Relaxed crystal structures

CsGaO2 (P-62c), relaxed in r2SCAN:
{"group": "P-62c", "cell": {"a": 10.197, "c": 5.919}, "sites": [["Cs", "6h", 0.1584, 0.786, 0.25], ["Ga", "6h", 0.5315, 0.122, 0.25], ["O", "6h", 0.466, 0.2607, 0.25], ["O", "6g", 0.4526, 0, 0]]}

RbGaO2 (P-62c), relaxed in r2SCAN:
{"group": "P-62c", "cell": {"a": 9.911, "c": 5.852}, "sites": [["Rb", "6h", 0.1492, 0.7594, 0.25], ["Ga", "6h", 0.5048, 0.1222, 0.25], ["O", "6h", 0.4673, 0.2864, 0.25], ["O", "6g", 0.4081, 0, 0]]}

CsGaO2 (Cmmm), relaxed in r2SCAN:
{"group": "Cmmm", "cell": {"a": 5.908, "b": 28.198, "c": 10.299}, "sites": [["Cs", "4j", 0, 0.065, 0.5], ["Cs", "4l", 0, 0.5, 0.2845], ["Cs", "4i", 0, 0.3777, 0], ["Cs", "8n", 0, 0.1917, 0.2744], ["Ga", "8n", 0, 0.0638, 0.1703], ["Ga", "8n", 0, 0.3866, 0.338], ["Ga", "4j", 0, 0.288, 0.5], ["O", "4i", 0, 0.081, 0], ["O", "4k", 0, 0, 0.2162], ["O", "16r", 0.2464, 0.0938, 0.2476], ["O", "4f", 0.25, 0.25, 0.5], ["O", "4j", 0, 0.4153, 0.5], ["O", "8n", 0, 0.3217, 0.3463]]}

CsGaO2 (Imma), relaxed in r2SCAN:
{"group": "Imma", "cell": {"a": 5.973, "b": 9.81, "c": 28.766}, "sites": [["Cs", "4e", 0, 0.25, 0.0581], ["Cs", "4e", 0, 0.25, 0.5247], ["Cs", "4e", 0, 0.25, 0.6586], ["Cs", "8h", 0, 0.0239, 0.1969], ["Ga", "4e", 0, 0.25, 0.2884], ["Ga", "8h", 0, 0.0821, 0.3865], ["Ga", "8h", 0, 0.1157, 0.9077], ["O", "4c", 0.25, 0.25, 0.25], ["O", "4e", 0, 0.25, 0.4142], ["O", "4e", 0, 0.25, 0.8596], ["O", "4e", 0, 0.25, 0.9538], ["O", "8h", 0, 0.0895, 0.3217], ["O", "16j", 0.2466, 0.0143, 0.5944]]}

CsGaO2 (Cmc21), relaxed in r2SCAN:
{"group": "Cmc2_1", "cell": {"a": 5.952, "b": 46.409, "c": 9.937}, "sites": [["Cs", "4a", 0.5, 0.0364, 0], ["Cs", "4a", 0.5, 0.1217, 0.2241], ["Cs", "4a", 0.5, 0.1215, 0.7729], ["Cs", "4a", 0, 0.015, 0.4923], ["Cs", "4a", 0, 0.0976, 0.501], ["Cs", "4a", 0, 0.2755, 0.0624], ["Cs", "4a", 0, 0.1845, 0.2449], ["Cs", "4a", 0, 0.1957, 0.7996], ["Ga", "4a", 0, 0.0706, 0.1658], ["Ga", "4a", 0, 0.0697, 0.8309], ["Ga", "4a", 0, 0.1309, 0.9948], ["Ga", "4a", 0.5, 0.0573, 0.3652], ["Ga", "4a", 0.5, 0.0566, 0.6326], ["Ga", "4a", 0.5, 0.1779, 0.008], ["Ga", "4a", 0.5, 0.2327, 0.2098], ["Ga", "4a", 0.5, 0.2439, 0.8912], ["O", "4a", 0, 0.0532, -0.0007], ["O", "4a", 0, 0.1107, 0.1549], ["O", "4a", 0, 0.1097, 0.8381], ["O", "4a", 0.5, 0.0286, 0.4973], ["O", "4a", 0.5, 0.0866, 0.5002], ["O", "4a", 0.5, 0.2571, 0.0645], ["O", "4a", 0.5, 0.1937, 0.1778], ["O", "4a", 0.5, 0.2042, 0.8696], ["O", "8b", 0.2468, 0.059, 0.2633], ["O", "8b", 0.247, 0.0578, 0.7346], ["O", "8b", 0.2484, 0.155, 0.9924], ["O", "8b", 0.2489, 0.241, 0.3091]]}

CsGaO2 (Cm), relaxed in r2SCAN:
{"group": "Im", "cell": {"a": 5.897, "b": 45.648, "c": 10.284, "beta": 89.94}, "sites": [["Cs", "4b", 0.0096, 0.0403, 0.4998], ["Cs", "2a", 0.5104, 0, 0.2857], ["Cs", "2a", 0.5094, 0, 0.7139], ["Cs", "4b", 0.51, 0.0756, 0], ["Cs", "4b", 0.0076, 0.1181, 0.2677], ["Cs", "4b", 0.007, 0.1179, 0.7316], ["Cs", "4b", 0.5061, 0.2738, 0.5601], ["Cs", "4b", 0.5068, 0.1839, 0.749], ["Cs", "4b", 0.5023, 0.1942, 0.2957], ["Ga", "4b", 0.0107, 0.0394, 0.1701], ["Ga", "4b", 0.0095, 0.0394, 0.8294], ["Ga", "4b", 0.5105, 0.0702, 0.3379], ["Ga", "4b", 0.5095, 0.0703, 0.6617], ["Ga", "4b", 0.4947, 0.1311, 0.499], ["Ga", "4b", 0.9952, 0.177, 0.511], ["Ga", "4b", 1.0071, 0.233, 0.7074], ["Ga", "4b", 1.007, 0.243, 0.3903], ["O", "4b", 0.0107, 0.0501, -0.0002], ["O", "2a", 0.0123, 0, 0.2163], ["O", "2a", 0.0098, 0, 0.7832], ["O", "4b", 0.2559, 0.0582, 0.2475], ["O", "4b", 0.2556, 0.0581, 0.7522], ["O", "4b", 0.7627, 0.0576, 0.247], ["O", "4b", 0.7621, 0.0579, 0.7526], ["O", "4b", 0.5091, 0.0525, 0.4999], ["O", "4b", 0.5179, 0.1103, 0.3459], ["O", "4b", 0.5123, 0.1104, 0.6534], ["O", "4b", 0.2135, 0.1486, 0.4941], ["O", "4b", 0.7152, 0.1594, 0.5017], ["O", "4b", 0.0066, 0.2562, 0.56], ["O", "4b", 0.0168, 0.1934, 0.6747], ["O", "4b", 0.0146, 0.2028, 0.3731], ["O", "4b", 0.2529, 0.2428, 0.8083], ["O", "4b", 0.753, 0.2412, 0.8051]]}
